Relaxed structures: Pnma NiGe(101) on Fm-3m Co2MnSi(111)

2 cells of NiGe(101) on 4 of Co2MnSi(111), with [010] along [1-21]; the film is strained by +0.4% and −0.4% in the plane and +0.2% along its normal. The learned potential PET-MAD placed the film on the substrate, for up to three pairs of terminations. DFT then relaxed up to 6 Å on each side of the interface, with the rest of the substrate held and the rest of the film rigid, and the same atoms of each slab alone.

The strained slab of Pnma NiGe(101) alone (24 Ge and 24 Ni atoms), relaxed in r2SCAN+rVV10:
48
Lattice="0 6.8255 0 -7.8814 0 0 0 0 24" pbc="T T F"
Ge -6.077 1.723 6.598
Ge -6.111 5.137 6.59
Ge -2.805 1.723 7.139
Ge -2.759 5.134 7.134
Ni -4.458 3.464 7.345
Ni -4.457 6.806 7.344
Ni -0.454 1.725 7.495
Ni -0.445 5.132 7.503
Ni -2.11 0.023 8.774
Ni -2.109 3.422 8.776
Ge -7.656 0.02 8.924
Ni -5.985 1.721 8.944
Ge -7.655 3.424 8.928
Ni -5.991 5.136 8.945
Ge -4.416 0.014 9.626
Ge -4.416 3.43 9.625
Ge -2.344 1.722 10.438
Ge -2.343 5.135 10.433
Ge -7.023 1.722 11.136
Ge -7.021 5.136 11.135
Ni -0.8 0.014 11.236
Ni -0.8 3.43 11.237
Ni -4.694 1.722 11.272
Ni -4.694 5.134 11.273
Ni -6.409 0.016 12.729
Ni -6.409 3.429 12.729
Ni -2.424 1.722 12.791
Ni -2.424 5.135 12.791
Ge -4.084 0.014 12.869
Ge -4.084 3.427 12.869
Ge -0.874 0.016 13.558
Ge -0.874 3.428 13.558
Ge -6.666 1.723 14.382
Ge -6.666 5.136 14.382
Ni -5.115 0.017 15.079
Ge -3.441 1.722 15.075
Ni -5.115 3.43 15.079
Ge -3.441 5.135 15.075
Ni -1.094 1.722 15.215
Ni -1.094 5.135 15.215
Ni -2.768 0.016 16.505
Ni -2.768 3.429 16.505
Ni -6.634 1.721 16.676
Ni -6.634 5.134 16.676
Ge -0.438 0.015 16.834
Ge -0.438 3.428 16.834
Ge -4.989 0.012 17.418
Ge -4.989 3.425 17.418

The interface (32 Co, 24 Ge, 16 Mn, 24 Ni and 16 Si atoms), relaxed in r2SCAN+rVV10:
112
Lattice="0 6.8255 0 -7.8814 0 0 0 0 38.4" pbc="T T F"
Si -5.911 1.138 7.449
Si -1.97 1.138 7.449
Si -3.941 4.55 7.449
Si 0 4.55 7.449
Co -3.941 2.275 8.253
Co 0 2.275 8.253
Co -5.911 5.688 8.253
Co -1.97 5.688 8.253
Mn -3.941 0 9.058
Mn 0 0 9.058
Mn -5.911 3.413 9.058
Mn -1.97 3.413 9.058
Co -5.911 1.138 9.862
Co -1.97 1.138 9.862
Co -3.941 4.55 9.862
Co 0 4.55 9.862
Si -3.941 2.275 10.667
Si 0 2.275 10.667
Si -5.911 5.688 10.667
Si -1.97 5.688 10.667
Co -3.941 0 11.471
Co 0 0 11.471
Co -5.911 3.413 11.471
Co -1.97 3.413 11.471
Mn -5.911 1.138 12.275
Mn -1.97 1.138 12.275
Mn -3.941 4.55 12.275
Mn 0 4.55 12.275
Co -3.941 2.275 13.08
Co 0 2.275 13.08
Co -5.911 5.688 13.08
Co -1.97 5.688 13.08
Si -3.941 0 13.884
Si 0 0 13.884
Si -5.911 3.413 13.884
Si -1.97 3.413 13.884
Co -5.908 1.141 14.688
Co -1.973 1.135 14.696
Co -3.939 4.548 14.696
Co -0.002 4.554 14.688
Mn -3.934 2.272 15.505
Mn -0.006 2.283 15.475
Mn -5.904 5.696 15.475
Mn -1.977 5.686 15.497
Co -0.003 0.004 16.267
Co -5.909 3.426 16.271
Co -1.972 3.415 16.315
Co -3.938 6.819 16.329
Si -1.978 1.142 17.119
Si -5.904 1.156 17.077
Si -3.931 4.537 17.14
Si -0.005 4.559 17.105
Co -0.004 2.294 17.847
Co -3.933 2.264 17.926
Co -5.903 5.708 17.853
Co -1.979 5.677 17.908
Mn -0.007 0.028 18.637
Mn -5.911 3.434 18.633
Mn -3.934 0.011 18.798
Mn -1.961 3.404 18.765
Co -5.968 1.195 19.43
Co -1.936 1.125 19.532
Co -7.847 4.576 19.559
Co -3.951 4.469 19.657
Ni -0.053 2.298 20.317
Ge -5.831 5.828 20.252
Ge -2.006 5.754 20.363
Ni -3.922 2.068 20.491
Ge -5.878 3.188 21.018
Ni -7.799 6.721 21.011
Ge -2.067 3.16 21.341
Ni -3.949 6.536 21.515
Ge -0.028 4.952 22.435
Ge -0.04 1.564 22.515
Ge -4.649 1.6 22.836
Ni -2.326 4.853 23.111
Ge -4.665 4.953 23.119
Ni -6.283 6.687 23.158
Ni -2.359 1.643 23.256
Ni -6.366 3.304 23.253
Ni -4.091 3.216 24.64
Ni -4.041 6.757 24.583
Ge -1.728 6.66 24.724
Ni -0.085 1.61 24.785
Ge -1.778 3.289 24.826
Ni -0.079 4.945 24.759
Ge -6.38 3.271 25.548
Ge -6.393 6.682 25.458
Ge -4.309 1.564 26.3
Ge -4.309 4.977 26.3
Ge -1.093 1.564 27.007
Ge -1.093 4.976 27.007
Ni -6.653 1.563 27.119
Ni -2.757 3.272 27.057
Ni -6.653 4.975 27.119
Ni -2.757 6.684 27.057
Ni -4.412 1.564 28.592
Ni -0.506 3.271 28.577
Ni -4.412 4.977 28.592
Ni -0.506 6.684 28.577
Ge -6.037 3.269 28.743
Ge -6.037 6.682 28.743
Ge -2.832 3.271 29.383
Ge -2.832 6.684 29.383
Ge -0.775 1.565 30.387
Ge -0.775 4.977 30.387
Ni -7.03 3.272 30.823
Ni -7.03 6.684 30.823
Ni -3.083 1.565 30.873
Ni -3.083 4.978 30.873
Ge -5.394 1.567 31.006
Ge -5.394 4.98 31.006

The strained slab of Pnma NiGe(101) alone (24 Ge and 24 Ni atoms), relaxed in r2SCAN+rVV10:
48
Lattice="0 6.8255 0 -7.8814 0 0 0 0 24" pbc="T T F"
Ge -5.327 3.277 6.905
Ge -5.329 6.69 6.903
Ni -7.628 3.277 7.037
Ni -7.628 6.69 7.038
Ni -3.694 1.568 7.056
Ni -3.694 4.986 7.056
Ge -2.07 3.277 7.519
Ge -2.069 6.69 7.522
Ge -0.049 1.571 8.504
Ge -0.049 4.983 8.504
Ge -4.696 1.571 9.14
Ge -4.696 4.984 9.14
Ni -2.36 1.573 9.332
Ni -6.324 3.277 9.309
Ni -2.36 4.981 9.332
Ni -6.324 6.69 9.309
Ni -0.06 1.57 10.835
Ni -4.05 3.277 10.776
Ni -0.06 4.984 10.835
Ni -4.05 6.69 10.776
Ge -1.726 3.277 10.907
Ge -1.727 6.69 10.905
Ge -6.394 3.277 11.602
Ge -6.393 6.689 11.603
Ge -4.303 1.571 12.407
Ge -4.303 4.984 12.407
Ge -1.087 1.571 13.114
Ge -1.087 4.984 13.114
Ni -6.647 1.57 13.226
Ni -2.751 3.279 13.165
Ni -6.647 4.982 13.226
Ni -2.751 6.691 13.165
Ni -4.407 1.571 14.699
Ni -0.5 3.279 14.684
Ni -4.407 4.984 14.699
Ni -0.5 6.691 14.684
Ge -6.031 3.276 14.85
Ge -6.031 6.689 14.85
Ge -2.827 3.278 15.49
Ge -2.827 6.691 15.49
Ge -0.769 1.572 16.495
Ge -0.769 4.985 16.495
Ni -7.025 3.279 16.93
Ni -7.025 6.691 16.93
Ni -3.078 1.572 16.98
Ni -3.078 4.985 16.98
Ge -5.388 1.574 17.113
Ge -5.388 4.987 17.113

The interface (32 Co, 24 Ge, 16 Mn, 24 Ni and 16 Si atoms), relaxed in r2SCAN+rVV10:
112
Lattice="0 6.8255 0 -7.8814 0 0 0 0 38.4" pbc="T T F"
Si -5.911 1.138 7.251
Si -1.97 1.138 7.251
Si -3.941 4.55 7.251
Si 0 4.55 7.251
Co -3.941 2.275 8.056
Co 0 2.275 8.056
Co -5.911 5.688 8.056
Co -1.97 5.688 8.056
Mn -3.941 0 8.86
Mn 0 0 8.86
Mn -5.911 3.413 8.86
Mn -1.97 3.413 8.86
Co -5.911 1.138 9.664
Co -1.97 1.138 9.664
Co -3.941 4.55 9.664
Co 0 4.55 9.664
Si -3.941 2.275 10.469
Si 0 2.275 10.469
Si -5.911 5.688 10.469
Si -1.97 5.688 10.469
Co -3.941 0 11.273
Co 0 0 11.273
Co -5.911 3.413 11.273
Co -1.97 3.413 11.273
Mn -5.911 1.138 12.078
Mn -1.97 1.138 12.078
Mn -3.941 4.55 12.078
Mn 0 4.55 12.078
Co -3.941 2.275 12.882
Co 0 2.275 12.882
Co -5.911 5.688 12.882
Co -1.97 5.688 12.882
Si -3.941 0 13.686
Si 0 0 13.686
Si -5.911 3.413 13.686
Si -1.97 3.413 13.686
Co -5.908 1.143 14.475
Co -1.97 1.134 14.499
Co -3.938 4.552 14.498
Co -0.006 4.552 14.496
Mn -3.933 2.281 15.291
Mn -0.003 2.279 15.282
Mn -5.914 5.695 15.285
Mn -1.973 5.684 15.314
Co -0.01 0.002 16.105
Co -5.903 3.434 16.083
Co -1.973 3.409 16.117
Co -3.936 6.824 16.101
Si -5.918 1.149 16.809
Si -1.967 1.128 16.93
Si -3.927 4.562 16.942
Si -0.007 4.556 16.906
Co -3.936 2.273 17.689
Co -0.001 2.282 17.666
Co -5.91 5.717 17.681
Co -1.962 5.672 17.756
Mn -2.003 3.403 18.544
Mn -5.878 3.474 18.469
Mn -3.904 6.804 18.514
Mn -0.044 6.824 18.564
Co -5.881 1.175 19.09
Co -0.032 4.494 19.297
Co -1.984 1.102 19.383
Co -3.926 4.596 19.48
Ge -7.758 2.247 20.093
Ge -3.983 2.31 20.2
Ge -6.198 5.751 20.175
Ni -1.734 5.652 20.456
Ni -5.875 3.531 20.921
Ni -1.909 3.055 20.994
Ge -3.853 6.355 21.126
Ni -5.869 0.983 21.309
Ge -1.434 0.89 21.973
Ni -3.7 4.293 22.372
Ni -7.559 6.267 22.518
Ni -3.661 1.277 22.584
Ni -7.634 2.565 22.553
Ge -1.278 4.52 22.611
Ge -6.071 4.387 23.09
Ge -6.013 1.092 23.523
Ge -3.922 6.146 24.023
Ge -3.89 2.847 24.201
Ge -0.778 2.74 24.72
Ge -0.683 6.211 24.721
Ni -2.394 0.992 24.918
Ni -2.353 4.568 24.894
Ni -6.252 6.026 24.869
Ni -6.335 2.882 24.966
Ni -0.105 1.062 26.396
Ni -0.105 4.475 26.396
Ge -5.662 1.06 26.536
Ni -4.002 2.768 26.458
Ge -5.662 4.473 26.536
Ni -4.002 6.181 26.458
Ge -2.452 1.062 27.225
Ge -2.452 4.474 27.225
Ge -0.363 2.769 28.048
Ge -0.363 6.182 28.048
Ni -6.693 1.063 28.745
Ge -5.019 2.768 28.741
Ni -6.693 4.476 28.745
Ge -5.019 6.181 28.741
Ni -2.672 2.768 28.882
Ni -2.672 6.181 28.882
Ni -4.345 1.062 30.171
Ni -4.345 4.474 30.171
Ni -0.33 2.768 30.343
Ni -0.33 6.18 30.343
Ge -2.016 1.061 30.5
Ge -2.016 4.474 30.5
Ge -6.567 1.058 31.084
Ge -6.567 4.471 31.084
